Relaxed point defects in HgIn4Se3 (Pmn21)

Each is one defect in a periodic cell, named by the atoms that it adds and removes. Nearby atoms may have rearranged, and its site needn't be the most stable one. Unless it was free, the lattice is the bulk crystal's, which may come from another functional.

As in place of one Se atom (AsHg6In24Se17, charge -1), relaxed in r2SCAN+rVV10:
48
Lattice="0 8.0859 -6.993 9.1193 0 -6.993 -9.1193 -8.0859 -6.993" pbc="T T T"
In 0.152 1.208 -18.19
Se -0.078 -1.679 -17.221
Se 2.408 2.85 -17.144
In -4.622 -1.142 -14.671
In 0.045 -1.609 -14.5
In -1.971 -5.369 -14.368
In 2.186 2.566 -14.404
In -2.038 2.822 -14.394
Hg 0.254 -6.943 -14.019
Hg -0.032 1.025 -14.027
As 2.246 -2.797 -13.681
Se -2.307 -2.748 -13.747
Se -4.446 1.712 -13.729
Se 6.757 5.284 -13.701
Se 4.627 1.603 -13.637
In 0.12 1.199 -11.203
In -4.468 -6.591 -10.989
In -2.494 -2.737 -10.969
In 2.21 -2.703 -11.033
In -6.764 -2.595 -11.003
In -4.515 1.484 -11.02
In 2.284 5.468 -10.977
In 4.654 1.448 -10.914
In 6.646 5.317 -10.906
Hg 4.498 6.934 -10.495
Hg 4.322 -1.185 -10.39
Hg -4.58 -1.123 -10.393
Se -6.687 -5.21 -10.254
Se -2.193 -5.319 -10.217
Se -2.228 2.743 -10.217
Se 6.942 2.73 -10.189
Se 2.419 2.875 -10.216
Se -0.118 -1.69 -10.147
In -4.768 -1.217 -7.648
In 4.407 -1.154 -7.579
In -6.791 -5.299 -7.52
In 2.26 2.657 -7.487
In -0.113 -1.492 -7.438
In -2.1 2.678 -7.431
In -0.088 6.587 -7.435
Hg 0.089 1.145 -6.954
Se 2.09 -2.894 -6.692
Se -2.427 -2.688 -6.659
Se 4.678 1.747 -6.698
Se 2.173 5.244 -6.74
In 0.147 1.17 -4.147
In -2.564 -2.713 -3.839
Se -0.111 -1.692 -3.168

As in place of one Se atom (AsHg6In24Se17, charge +1), relaxed in r2SCAN+rVV10:
48
Lattice="0 8.0859 -6.993 9.1193 0 -6.993 -9.1193 -8.0859 -6.993" pbc="T T T"
In 0.155 1.154 -18.159
Se -0.102 -1.742 -17.222
Se 2.361 2.858 -17.077
In -4.592 -1.158 -14.646
In 0.069 -1.576 -14.494
In -1.988 -5.318 -14.441
In -2.097 2.802 -14.438
In 2.163 2.662 -14.325
Hg 0.238 -6.886 -14.002
Hg -0.046 1.056 -14.048
Se -2.245 -2.747 -13.688
As 2.349 -2.675 -13.692
Se -4.5 1.717 -13.715
Se 4.634 1.702 -13.686
Se 6.78 5.355 -13.741
In 0.127 1.165 -11.216
In 2.208 -2.753 -11.052
In -4.518 -6.604 -10.974
In -6.811 -2.671 -11.024
In -4.624 1.46 -10.997
In 4.556 1.463 -10.978
In 6.617 5.261 -10.974
In -2.45 -2.799 -10.932
In 2.231 5.448 -10.89
Hg 4.418 -1.2 -10.46
Hg 4.495 6.913 -10.478
Hg -4.6 -1.183 -10.442
Se -2.206 -5.369 -10.224
Se -6.727 -5.236 -10.192
Se -2.276 2.653 -10.228
Se 6.866 2.687 -10.22
Se 2.369 2.858 -10.169
Se -0.072 -1.708 -10.123
In -4.587 -1.117 -7.668
In 4.421 -1.116 -7.628
In -6.781 -5.178 -7.468
In -2.078 2.767 -7.468
In -0.039 6.626 -7.451
In -0.036 -1.486 -7.402
In 2.29 2.654 -7.446
Hg 0.066 1.166 -6.97
Se -2.353 -2.71 -6.661
Se 4.711 1.74 -6.693
Se 2.192 5.238 -6.74
Se 2.179 -2.822 -6.615
In 0.108 1.152 -4.151
In -2.568 -2.869 -3.916
Se -0.197 -1.729 -3.176

As in place of one Se atom (AsHg6In24Se17, atomic moments summing to 0.6 μB), relaxed in r2SCAN+rVV10:
48
Lattice="0 8.0859 -6.993 9.1193 0 -6.993 -9.1193 -8.0859 -6.993" pbc="T T T"
In 0.144 1.187 -18.186
Se -0.096 -1.709 -17.238
Se 2.385 2.855 -17.124
In -4.617 -1.134 -14.681
In 0.037 -1.579 -14.512
In -1.971 -5.348 -14.406
In 2.185 2.602 -14.382
In -2.064 2.839 -14.42
Hg 0.253 -6.923 -14.02
Hg -0.045 1.055 -14.046
Se -2.295 -2.747 -13.745
As 2.263 -2.743 -13.695
Se 4.63 1.634 -13.662
Se -4.465 1.734 -13.736
Se 6.763 5.305 -13.717
In 0.124 1.184 -11.218
In 2.188 -2.723 -11.051
In -4.482 -6.591 -10.992
In -2.495 -2.758 -10.984
In -6.784 -2.62 -11.025
In -4.556 1.488 -11.025
In 4.612 1.441 -10.939
In 6.627 5.28 -10.938
In 2.256 5.451 -10.946
Hg 4.492 6.929 -10.512
Hg 4.347 -1.207 -10.415
Hg -4.595 -1.128 -10.418
Se -2.202 -5.326 -10.227
Se -6.691 -5.21 -10.239
Se -2.242 2.706 -10.221
Se 6.912 2.704 -10.208
Se 2.4 2.865 -10.196
Se -0.121 -1.693 -10.143
In -4.714 -1.188 -7.663
In 4.406 -1.146 -7.595
In -6.79 -5.243 -7.511
In 2.28 2.658 -7.472
In -0.091 -1.488 -7.425
In -2.092 2.708 -7.443
In -0.072 6.599 -7.436
Hg 0.089 1.153 -6.963
Se 2.185 5.242 -6.75
Se 2.115 -2.872 -6.664
Se 4.698 1.742 -6.706
Se -2.413 -2.681 -6.648
In 0.146 1.163 -4.151
In -2.565 -2.781 -3.859
Se -0.148 -1.708 -3.169

One interstitial H atom (HHg6In24Se18, charge +1), loosely relaxed in r2SCAN+rVV10:
49
Lattice="0 8.0859 -6.993 9.1193 0 -6.993 -9.1193 -8.0859 -6.993" pbc="T T T"
In -0.017 1.001 -18.162
Se 2.328 2.673 -17.174
Se -0.14 -1.775 -17.055
In -4.672 -1.174 -14.649
In -2.066 2.681 -14.502
In -2.101 -5.352 -14.428
In 2.227 2.679 -14.411
In -0.029 -1.509 -14.342
Hg 0.049 -6.92 -13.975
Hg 0.072 1.136 -13.946
Se -2.342 -2.764 -13.699
Se -4.442 1.67 -13.655
Se 4.651 1.784 -13.663
Se 2.296 -2.796 -13.554
Se 6.837 5.377 -13.634
In 0.112 1.265 -11.152
In 1.959 -2.958 -10.961
In -4.464 1.438 -10.965
In 4.464 1.556 -10.988
In 2.264 5.52 -10.991
In -4.604 -6.596 -10.937
In -2.591 -2.811 -10.94
In -6.882 -2.678 -10.897
In 6.592 5.291 -10.867
Hg 4.793 -1.059 -10.475
Hg 4.492 6.937 -10.464
Hg -4.705 -1.187 -10.423
Se -2.276 -5.389 -10.25
Se -0.187 -1.686 -10.223
Se 6.805 2.692 -10.216
Se 2.321 2.926 -10.165
Se -6.798 -5.239 -10.102
Se -2.232 2.736 -10.148
H 3.146 -2.017 -9.967
In -4.526 -1.056 -7.617
In 4.55 -1.103 -7.621
In -0.017 -1.503 -7.505
In -0.01 6.607 -7.453
In 2.214 2.658 -7.413
In -6.853 -5.429 -7.338
In -2.037 2.802 -7.349
Hg 0.045 1.118 -6.977
Se -2.262 -2.816 -6.767
Se 2.226 -2.796 -6.759
Se 4.621 1.729 -6.647
Se 2.176 5.242 -6.632
In 0.066 1.192 -4.163
In -2.425 -2.858 -4.045
Se -0.15 -1.685 -3.184

One interstitial H atom (HHg6In24Se18, charge -1), loosely relaxed in r2SCAN+rVV10:
49
Lattice="0 8.0859 -6.993 9.1193 0 -6.993 -9.1193 -8.0859 -6.993" pbc="T T T"
In 0.147 1.213 -18.162
Se 2.422 2.968 -17.273
Se -0.277 -1.678 -17.225
In 2.249 2.721 -14.568
In -0.288 -1.537 -14.525
In -1.989 -5.403 -14.428
In -1.924 2.779 -14.402
In -4.886 -1.079 -14.267
Hg 0.182 -7.017 -13.973
Hg 0.186 1.06 -14.019
Se 1.897 -2.978 -13.895
Se 4.69 1.934 -13.8
Se -2.485 -2.838 -13.736
Se 6.574 5.438 -13.68
Se -4.382 1.919 -13.62
H -4.889 -0.981 -12.448
In 2.198 -2.598 -11.233
In 0.242 1.277 -11.205
In 4.604 1.547 -11.115
In -4.419 -6.72 -10.984
In 2.269 5.617 -11.001
In -2.581 -2.767 -10.913
In -6.964 -2.667 -10.881
In -4.44 1.556 -10.92
Hg 4.39 -1.114 -10.758
In 6.399 5.327 -10.84
Hg -4.747 -1.125 -10.403
Se -6.717 -5.298 -10.279
Se -0.147 -1.669 -10.302
Se -2.126 2.842 -10.254
Se -2.155 -5.353 -10.216
Se 6.903 2.7 -10.24
Se 2.47 2.977 -10.234
Hg 4.382 6.966 -9.972
In 4.359 -1.167 -7.911
In -6.791 -5.545 -7.585
In -0.091 -1.453 -7.602
In -4.846 -1.047 -7.491
In 2.314 2.561 -7.505
In -1.995 2.904 -7.453
In -0.18 6.54 -7.388
Hg 0.057 1.163 -7.049
Se 2.12 -2.79 -6.757
Se -2.323 -2.706 -6.836
Se 4.72 1.569 -6.725
Se 1.974 5.104 -6.627
In 0.069 1.157 -4.24
In -2.528 -2.689 -4.048
Se -0.189 -1.632 -3.139

One interstitial H atom (HHg6In24Se18, atomic moments summing to 0.6 μB), loosely relaxed in r2SCAN+rVV10:
49
Lattice="0 8.0859 -6.993 9.1193 0 -6.993 -9.1193 -8.0859 -6.993" pbc="T T T"
In -0.065 1.014 -18.2
Se 2.291 2.596 -17.194
Se -0.18 -1.709 -17.044
In -4.738 -1.18 -14.719
In -2.108 -5.263 -14.456
In -2.01 2.534 -14.476
In 2.233 2.716 -14.454
In -0.161 -1.546 -14.315
Hg 0.008 -6.869 -13.997
Hg 0.202 1.067 -13.868
Se 6.886 5.444 -13.72
Se 2.11 -2.954 -13.637
Se -2.506 -2.723 -13.621
Se -4.417 1.534 -13.574
Se 4.662 2.021 -13.628
In -4.565 -6.632 -11.07
In 0.167 1.286 -11.085
In 2.258 5.555 -11.134
In 1.858 -3.064 -11.044
In 4.476 1.637 -10.957
In 6.598 5.327 -10.959
Hg 4.7 -1.078 -10.917
In -2.741 -2.798 -10.786
In -4.422 1.256 -10.842
In -6.791 -2.538 -10.748
Hg 4.477 6.925 -10.517
Se -0.229 -1.713 -10.279
Se -2.269 -5.437 -10.242
Se -6.703 -5.208 -10.163
H 3.148 -2.077 -10.216
Se 6.867 2.74 -10.244
Se -2.189 2.721 -10.126
Se 2.327 3.014 -10.135
Hg -4.69 -1.196 -9.622
In 4.628 -1.095 -7.926
In -0.064 -1.515 -7.582
In 0.05 6.663 -7.494
In -6.797 -5.574 -7.426
In 2.195 2.731 -7.37
In -1.988 2.851 -7.343
Hg 0.045 1.1 -6.988
Se 2.225 -2.751 -6.904
In -4.59 -1.026 -6.855
Se -2.192 -2.937 -6.798
Se 4.635 1.728 -6.788
Se 2.218 5.321 -6.53
In 0.16 1.218 -4.172
In -2.398 -2.887 -4.067
Se -0.132 -1.678 -3.223

One interstitial O atom (Hg6In24OSe18, charge -2), loosely relaxed in r2SCAN+rVV10:
49
Lattice="0 8.0859 -6.993 9.1193 0 -6.993 -9.1193 -8.0859 -6.993" pbc="T T T"
Se -0.041 -1.682 -17.434
Se 2.523 2.93 -17.148
In 0.043 -1.563 -14.767
In -1.995 -5.312 -14.732
In -4.704 -1.075 -14.661
In 2.128 2.48 -14.486
Hg 0.22 -6.876 -14.288
In -1.987 2.623 -14.327
Se -2.308 -2.746 -14.081
Se 2.369 -2.759 -14.009
Se 6.657 5.352 -13.765
Hg 0.056 0.896 -13.699
Se 4.595 1.531 -13.74
Se -4.502 1.745 -13.693
Se 2.105 5.055 -13.49
O 0.032 -3.536 -11.767
In 0.189 -5.722 -11.728
In -1.884 -2.749 -11.192
In -4.319 -6.615 -11.081
In 1.755 -2.562 -11.08
In -6.699 -2.473 -11.136
In 0.063 1.132 -10.96
In 4.534 1.311 -11.013
In -4.541 1.321 -10.943
In 6.57 5.404 -10.924
Hg -4.205 -1.395 -10.819
In 2.211 5.271 -10.776
Se -6.443 -5.091 -10.48
Hg 4.111 -1.338 -10.546
Se 6.75 2.736 -10.471
Hg 4.324 6.958 -10.492
Se -0.279 6.1 -10.156
Se -2.169 -5.314 -10.146
Se -2.209 2.578 -10.038
Se 2.307 2.681 -10.025
Se -0.169 -1.182 -9.465
In -4.43 -1.292 -7.968
In -6.728 -5.307 -7.803
In 4.248 -1.239 -7.681
In -0.17 6.616 -7.479
In 2.268 2.555 -7.234
In -2.079 2.669 -7.245
Se 4.805 1.68 -6.791
Se 2.093 5.238 -6.847
In -0.132 -1.493 -6.74
Se -2.435 -2.874 -6.508
Hg 0.069 1.188 -6.352
In -2.771 -2.956 -3.734
In 0.245 1.045 -3.409

One interstitial O atom (Hg6In24OSe18), loosely relaxed in r2SCAN+rVV10:
49
Lattice="0 8.0859 -6.993 9.1193 0 -6.993 -9.1193 -8.0859 -6.993" pbc="T T T"
In 0.053 1.202 -18.57
Se -0.247 -1.412 -17.325
Se 2.082 2.585 -17.102
In -4.696 -1.207 -14.95
In -2.117 2.547 -14.743
In 0.172 -1.271 -14.538
Hg 0.111 -6.871 -14.421
In -1.882 -4.948 -14.432
In 2.338 2.214 -14.36
Se -4.481 1.509 -13.902
Se 6.433 5.279 -13.877
Se -2.302 -2.376 -13.756
Se 2.348 -2.963 -13.635
Se 1.921 4.829 -13.581
Hg -0.076 1.28 -13.524
Se 4.773 1.437 -13.318
In -4.524 -6.381 -11.227
In -6.898 -2.164 -11.245
In -2.184 4.239 -11.157
O -4.184 3.802 -11.125
In 6.369 5.621 -11.085
In 3.041 -3.203 -10.997
In -4.483 1.715 -11.006
In -2.314 -2.507 -10.932
In 0.23 0.94 -10.865
In 1.966 5.319 -10.941
Hg 4.006 7.146 -10.759
In 4.79 1.6 -10.587
Se -2.15 -5.293 -10.451
Hg -4.541 -0.947 -10.546
Se -6.524 -4.777 -10.406
Se 6.996 3.08 -10.267
Se 0.189 -1.698 -10.05
Se 2.328 2.785 -10.016
Hg 3.995 -0.921 -9.873
Se -1.79 2.136 -9.592
In -6.722 -5.407 -7.769
In -4.633 -1.222 -7.703
In -0.545 6.655 -7.705
In -0.096 -1.665 -7.375
In 2.211 2.837 -7.263
In 3.811 -0.948 -6.904
Se 1.857 5.478 -6.932
Se -2.397 -2.985 -6.787
Se 4.763 2.184 -6.839
In -1.812 2.651 -6.751
Hg 0.449 0.868 -6.547
In 0.4 1.315 -3.572
Se -0.588 -1.954 -3.408

One interstitial O atom (Hg6In24OSe18, charge -1, atomic moments summing to 0.6 μB), loosely relaxed in r2SCAN+rVV10:
49
Lattice="0 8.0859 -6.993 9.1193 0 -6.993 -9.1193 -8.0859 -6.993" pbc="T T T"
In 0.25 1.263 -17.592
Se -0.052 -1.991 -17.21
Hg 0.02 1.258 -14.693
In -4.523 -1.145 -14.591
In 0.331 -1.551 -14.524
In 2.21 2.937 -14.416
In -1.81 -5.235 -14.219
Se 2.269 -3.341 -14.028
Se -2.057 -2.541 -13.673
Se -4.396 1.657 -13.616
Se 4.564 1.785 -13.64
Se 6.635 5.286 -13.613
Hg 0.097 -7.065 -13.39
O 1.441 -0.703 -12.813
In 0.337 0.879 -11.778
In 2.152 -2.286 -11.514
In -4.289 -6.658 -11.05
In -6.772 -2.868 -10.973
In -2.514 -2.462 -10.898
In 4.599 1.47 -10.92
In -4.761 1.644 -10.895
In 6.627 5.118 -10.789
In 2.289 5.449 -10.767
Hg 4.458 -1.216 -10.5
Se -6.648 -5.496 -10.366
Hg -4.853 -1.028 -10.436
Hg 4.583 6.887 -10.422
Se -2.232 -5.104 -10.26
Se -2.327 2.643 -10.265
Se 2.337 2.787 -10.252
Se 2.407 -4.772 -10.179
Se -0.076 -1.581 -10.056
Se 6.958 2.569 -10.025
In -6.866 -5.939 -7.679
In 4.443 -1.111 -7.672
In -4.966 -1.098 -7.559
In 2.317 2.6 -7.487
In -2.201 2.763 -7.538
In -2.135 -5.16 -7.426
In -0.155 -1.358 -7.358
In -0.139 6.538 -7.229
Hg -0.003 1.313 -6.96
Se 4.803 1.772 -6.74
Se 2.214 5.204 -6.723
Se -2.459 -2.629 -6.599
Se 2.159 -2.603 -6.527
In 0.053 0.978 -4.164
In -2.55 -2.869 -3.804
Se -0.16 -1.759 -2.985

One interstitial S atom (Hg6In24SSe18, charge -2), loosely relaxed in r2SCAN+rVV10:
49
Lattice="0 8.0859 -6.993 9.1193 0 -6.993 -9.1193 -8.0859 -6.993" pbc="T T T"
Se -0.184 -1.458 -17.646
Se 2.298 3.036 -16.918
Se 2.483 -2.327 -15.095
In -1.966 -5.111 -14.743
Se -2.771 -2.558 -14.655
In -0.195 -1.532 -14.746
Hg 0.312 -6.76 -14.381
In -5.242 -0.835 -14.205
In 2.147 2.646 -14.16
In -2.003 2.727 -14.188
Se 6.62 5.379 -13.932
Se 4.668 1.648 -13.813
Hg 0.024 0.943 -13.694
Se 2.418 5.176 -13.065
S 0.081 -3.204 -12.526
In 0.196 -6.033 -11.613
Hg -4.408 -1.304 -11.266
In -1.943 -2.546 -11.071
In 4.751 1.259 -11.113
In 6.527 5.437 -11.105
In -6.88 -2.501 -11.047
In -4.167 -6.588 -10.868
In 0.219 0.95 -10.897
In -4.725 1.497 -10.946
In 1.835 -2.451 -10.849
Se -6.47 -5.173 -10.67
Hg 4.291 -1.36 -10.553
Se 6.877 2.784 -10.581
Se -0.201 6.068 -10.176
Hg 4.446 6.972 -10.159
Se -2.171 2.475 -10.12
In 2.356 5.162 -10.069
Se -2.044 -5.114 -10.025
Se 2.521 2.489 -9.957
Se -0.108 -1.352 -9.241
In -3.987 -1.003 -8.221
In -6.771 -4.969 -7.923
In 4.176 -1.19 -7.676
In -0.177 6.678 -7.458
In -2.025 2.756 -7.387
In 2.426 2.288 -7.128
Se 1.883 5.003 -6.946
Se -4.585 -5.875 -6.647
Se 5.01 1.557 -6.604
Hg 0.002 1.162 -6.49
Se -2.262 -2.774 -6.444
In 0.117 -1.556 -6.334
In -2.679 -3.044 -3.734
In 0.228 1.036 -3.458

One interstitial S atom (Hg6In24SSe18), relaxed in r2SCAN+rVV10:
49
Lattice="0 8.0859 -6.993 9.1193 0 -6.993 -9.1193 -8.0859 -6.993" pbc="T T T"
In 0.27 1.009 -18.277
Se 2.6 2.539 -17.156
Se -0.043 -1.646 -16.945
In -5.623 -0.67 -15.2
In -2.74 -4.068 -14.753
Se -3.14 -1.562 -14.539
In 2.466 2.016 -14.435
In -2.046 2.551 -14.313
In 0.003 -1.762 -14.11
Se 6.395 5.315 -13.998
Se -4.544 1.689 -13.763
Se 1.903 4.67 -13.779
Hg 0.047 0.91 -13.75
Se 2.639 -2.636 -13.377
Se 4.937 1.373 -13.384
S -0.763 -4.055 -13.192
In 2.253 5.132 -11.171
In -2.09 -3.127 -11.146
In -6.845 -2.366 -11.081
In -4.281 1.203 -11.06
Hg 4.017 7.202 -11.101
In -4.407 -6.351 -11.044
In 6.483 5.712 -10.988
Hg -4.258 -1.519 -10.869
In 0.236 1.069 -10.95
In 2.528 -2.863 -10.561
In 5.017 1.35 -10.618
Se -2.021 -5.63 -10.069
Se -6.529 -4.935 -10.133
Se 2.658 2.743 -10.086
Se 7.114 3.044 -10.15
Se 0.037 -1.847 -10.014
Se -2.1 2.512 -10.025
Hg 4.697 -1.29 -9.85
In -4.442 -1.216 -7.894
In -0.513 6.57 -7.715
In -6.786 -5.067 -7.397
In 2.313 2.818 -7.398
In -0.137 -1.73 -7.331
Hg -8.598 -7.113 -7.227
In -1.812 2.697 -7.157
In 3.536 -0.949 -7.108
Hg 0.488 0.88 -6.838
Se 1.786 5.358 -6.782
Se -2.405 -2.927 -6.666
Se 4.838 2.217 -6.719
In 0.438 1.286 -3.915
In -2.505 -3.009 -3.848
Se -0.075 -1.918 -3.362

One interstitial S atom (Hg6In24SSe18, charge -1, atomic moments summing to 0.6 μB), loosely relaxed in r2SCAN+rVV10:
49
Lattice="0 8.0859 -6.993 9.1193 0 -6.993 -9.1193 -8.0859 -6.993" pbc="T T T"
In 0.265 1.217 -18.257
Se -0.218 -1.603 -17.278
Se 2.568 2.957 -17.214
In -4.637 -1.113 -15.043
In 0.078 -1.502 -14.543
In 2.59 2.39 -14.505
In -2.067 2.805 -14.516
In -1.872 -5.022 -14.446
Hg -0.021 -6.984 -14.09
Hg 0.118 1.197 -14.135
Se 6.66 5.174 -13.905
Se -4.389 1.577 -13.787
Se 2.006 -3.248 -13.729
Se -2.376 -2.475 -13.74
Se 1.663 4.852 -13.648
Se 5.013 1.729 -13.523
S 2.848 -0.381 -12.112
In 0.363 1.113 -11.302
In -4.42 -6.509 -11.194
In -6.879 -2.443 -11.104
In 6.493 5.343 -11.112
In 2.272 -2.568 -11.002
In -4.415 1.411 -11.005
In 2.106 5.258 -11.032
Hg 4.22 6.979 -10.95
In -2.623 -2.667 -10.926
In 4.869 1.039 -10.728
Se -6.595 -5.089 -10.405
Se -2.141 -5.316 -10.329
Se -2.112 2.637 -10.229
Se 2.542 2.746 -10.171
Se 7.114 2.884 -10.207
Se -0.14 -1.686 -10.122
Hg -4.749 -1.121 -10.069
Hg 4.458 -1.496 -9.268
In -6.829 -5.72 -7.753
In -1.745 2.637 -7.456
In 2.368 2.868 -7.515
In -0.325 6.57 -7.537
In -0.374 -1.571 -7.394
In -5.102 -1.08 -7.31
In 3.088 -0.654 -6.908
Hg 0.506 0.971 -6.896
Se 4.793 2.083 -6.819
Se 2.07 5.414 -6.849
Se -2.684 -2.748 -6.607
In 0.199 1.256 -4.086
In -2.7 -2.854 -3.782
Se -0.246 -1.773 -3.253

One interstitial P atom (Hg6In24PSe18, charge -3), loosely relaxed in r2SCAN+rVV10:
49
Lattice="0 8.0859 -6.993 9.1193 0 -6.993 -9.1193 -8.0859 -6.993" pbc="T T T"
Se 2.556 2.691 -17.234
Se 0.125 -1.506 -16.937
In -5.932 -0.795 -15.016
Se -3.307 -1.759 -14.818
In -2.573 -4.252 -14.637
In 2.416 2.012 -14.471
In -2.028 2.604 -14.362
Se 6.175 5.247 -14.274
In 0.211 -1.822 -14.145
Hg -0.037 0.839 -13.891
Se -4.507 1.763 -13.813
Se 1.987 4.677 -13.729
Se 4.946 1.237 -13.457
Se 2.833 -2.506 -13.313
P -0.532 -4.066 -13.15
In 0.166 -6.635 -11.655
In -2.005 -3.004 -11.26
In -6.827 -2.354 -11.322
In -4.411 1.228 -11.153
In 0.246 1.083 -11.106
In 2.308 5.088 -11.072
Hg 4.032 7.214 -11.03
In -4.565 -6.291 -10.898
Hg -4.251 -1.496 -10.863
In 5.092 1.287 -10.648
In 6.585 6.025 -10.583
In 2.537 -2.704 -10.51
Se -0.065 6.044 -10.324
Se -2.146 2.463 -10.167
Se 2.678 2.592 -10.174
Se 7.01 3.172 -10.216
Se -2.165 -5.47 -10.066
Se -6.612 -4.769 -10.05
Se 0.062 -1.679 -9.967
Hg 4.836 -1.36 -9.793
In -4.333 -1.268 -7.941
Hg -8.516 -7.281 -7.636
In -0.523 6.363 -7.593
In 2.284 2.262 -7.459
In -6.881 -5.015 -7.255
In -1.913 2.697 -7.335
In 0.043 -1.496 -7.204
In 3.706 -1.031 -7.012
Se 1.688 4.893 -6.847
Se -2.266 -2.883 -6.739
Se 4.885 2.124 -6.608
Hg 0.15 1.079 -6.133
In -2.466 -3.04 -3.986
In 0.301 1.409 -3.391

One interstitial P atom (Hg6In24PSe18, charge -1), loosely relaxed in r2SCAN+rVV10:
49
Lattice="0 8.0859 -6.993 9.1193 0 -6.993 -9.1193 -8.0859 -6.993" pbc="T T T"
In 0.195 1.298 -18.478
Se 2.513 2.595 -17.181
Se 0.04 -1.535 -16.899
In -5.736 -0.688 -15.242
Se -3.199 -1.817 -14.806
In -2.536 -4.33 -14.649
In 2.33 1.978 -14.434
In -2.031 2.51 -14.278
Se 6.224 5.414 -14.19
In 0.023 -1.913 -14.139
Se -4.557 1.662 -13.751
Se 1.908 4.667 -13.782
Hg -0.044 0.723 -13.71
Se 4.884 1.343 -13.38
Se 2.733 -2.602 -13.349
P -0.56 -4.175 -13.096
In -1.991 -3.106 -11.218
In 2.313 5.1 -11.177
Hg 4.085 7.175 -11.177
In -6.789 -2.222 -11.129
In -4.436 -6.349 -10.999
In -4.383 1.185 -11.042
In 0.227 1.122 -10.943
Hg -4.144 -1.534 -10.715
In 5.084 1.281 -10.606
In 6.532 5.821 -10.601
In 2.542 -2.808 -10.526
Se 7.163 3.006 -10.191
Se -6.485 -4.827 -10.12
Se 2.71 2.704 -10.081
Se -2.066 -5.589 -10.029
Se -2.158 2.49 -10.032
Se 0.076 -1.769 -9.947
Hg 4.779 -1.362 -9.769
In -4.402 -1.212 -7.84
In -0.619 6.585 -7.823
Hg -8.572 -7.128 -7.421
In -6.772 -5.033 -7.397
In 2.263 2.852 -7.411
In -0.104 -1.668 -7.26
In -1.927 2.794 -7.179
In 3.502 -0.89 -7.128
Hg 0.378 0.988 -6.756
Se 1.672 5.383 -6.797
Se -2.379 -2.934 -6.71
Se 4.759 2.181 -6.687
In -2.51 -3.052 -3.934
In 0.533 1.301 -3.801
Se -0.069 -2.004 -3.434

One interstitial P atom (Hg6In24PSe18, charge +1), relaxed in r2SCAN+rVV10:
49
Lattice="0 8.0859 -6.993 9.1193 0 -6.993 -9.1193 -8.0859 -6.993" pbc="T T T"
Se 2.787 3.027 -17.255
Se -0.175 -2.094 -17.18
In 0.759 0.805 -17.233
In -2.498 -5.055 -14.68
In -4.832 -1.23 -14.706
In 2.415 2.979 -14.565
In -0.259 -1.687 -14.509
In -1.567 2.659 -14.447
In 3.573 -0.671 -14.158
Hg 0.745 0.859 -14.189
Se 1.754 -3.455 -13.849
Se 4.821 2.255 -13.788
Se 6.986 5.73 -13.782
Se -2.622 -2.629 -13.642
Se -4.029 1.43 -13.552
Hg -0.489 -6.266 -13.502
P -7.692 0.371 -12.956
In 2.184 -2.7 -11.32
In 0.298 1.169 -11.32
In 4.563 1.703 -11.178
In 6.52 5.243 -11.064
In 2.112 5.646 -11.127
In -4.062 -6.755 -11.001
Hg 4.26 -0.975 -11.015
In -4.181 1.451 -10.803
In -2.656 -2.906 -10.739
In -6.796 -2.996 -10.49
Hg 4.398 6.857 -10.527
Se -0.16 -1.752 -10.394
Se -1.809 -5.466 -10.342
Se 6.933 2.632 -10.3
Se -1.959 2.866 -10.313
Se 2.41 3.068 -10.299
Hg -4.789 -1.144 -10.132
Se -6.555 -5.661 -9.994
In 4.479 -1.037 -8.052
In -0.412 -1.495 -7.715
In 2.191 2.562 -7.59
In -1.789 3.081 -7.478
In -6.44 -5.917 -7.337
In 0.362 6.504 -7.247
Se -2.555 -2.909 -7.023
Hg 0.016 1.059 -7.046
Se 1.928 -2.623 -6.847
Se 4.599 1.656 -6.749
Se 2.385 4.977 -6.394
In -2.644 -2.703 -4.15
In 0.204 1.048 -4.226
Se -0.133 -1.525 -2.915

One interstitial P atom (Hg6In24PSe18, atomic moments summing to 0.6 μB), relaxed in r2SCAN+rVV10:
49
Lattice="0 8.0859 -6.993 9.1193 0 -6.993 -9.1193 -8.0859 -6.993" pbc="T T T"
In 0.243 1.24 -18.146
Se 2.558 2.879 -17.233
Se -0.091 -1.511 -16.861
In -4.664 -1.169 -14.689
In 2.425 2.979 -14.553
In 3.495 -0.661 -14.525
In -1.964 -5.253 -14.314
In 0.104 -1.88 -14.213
Hg 0.019 -7.069 -13.948
Se 2.267 -3.359 -13.806
Hg 0.027 1.623 -13.838
Se -4.378 1.645 -13.742
Se 4.693 1.888 -13.652
Se 6.757 5.281 -13.638
Se -2.323 -2.655 -13.541
P 1.41 -0.181 -12.844
In 2.317 -2.56 -11.172
In -4.558 -6.642 -11.123
In -4.39 1.43 -11.009
In -6.817 -2.546 -10.924
In 4.736 1.583 -10.928
In 2.272 5.487 -10.86
In 6.699 5.372 -10.806
In -2.598 -2.765 -10.723
Hg 4.52 -1.091 -10.489
Hg 4.498 6.93 -10.508
Se -6.752 -5.24 -10.41
Se -2.125 2.721 -10.369
Se -2.272 -5.44 -10.342
Se 2.5 2.911 -10.266
In 0.409 0.627 -10.244
Hg -4.661 -1.101 -10.133
Se 7.056 2.793 -10.13
Se -0.067 -2.488 -9.908
In -6.83 -5.85 -7.761
In 4.528 -1.113 -7.679
In -2.182 -5.214 -7.643
In -2.011 2.765 -7.582
In 2.268 2.713 -7.545
In -0.157 6.512 -7.531
In -0.183 -1.591 -7.401
Hg 0.116 1.086 -7.219
Se -2.508 -2.754 -6.784
Se 4.7 1.779 -6.806
Se 2.105 5.269 -6.709
Se 2.215 -2.651 -6.608
In 0.095 1.142 -4.356
In -2.585 -2.846 -4.048
Se -0.186 -1.711 -3.24
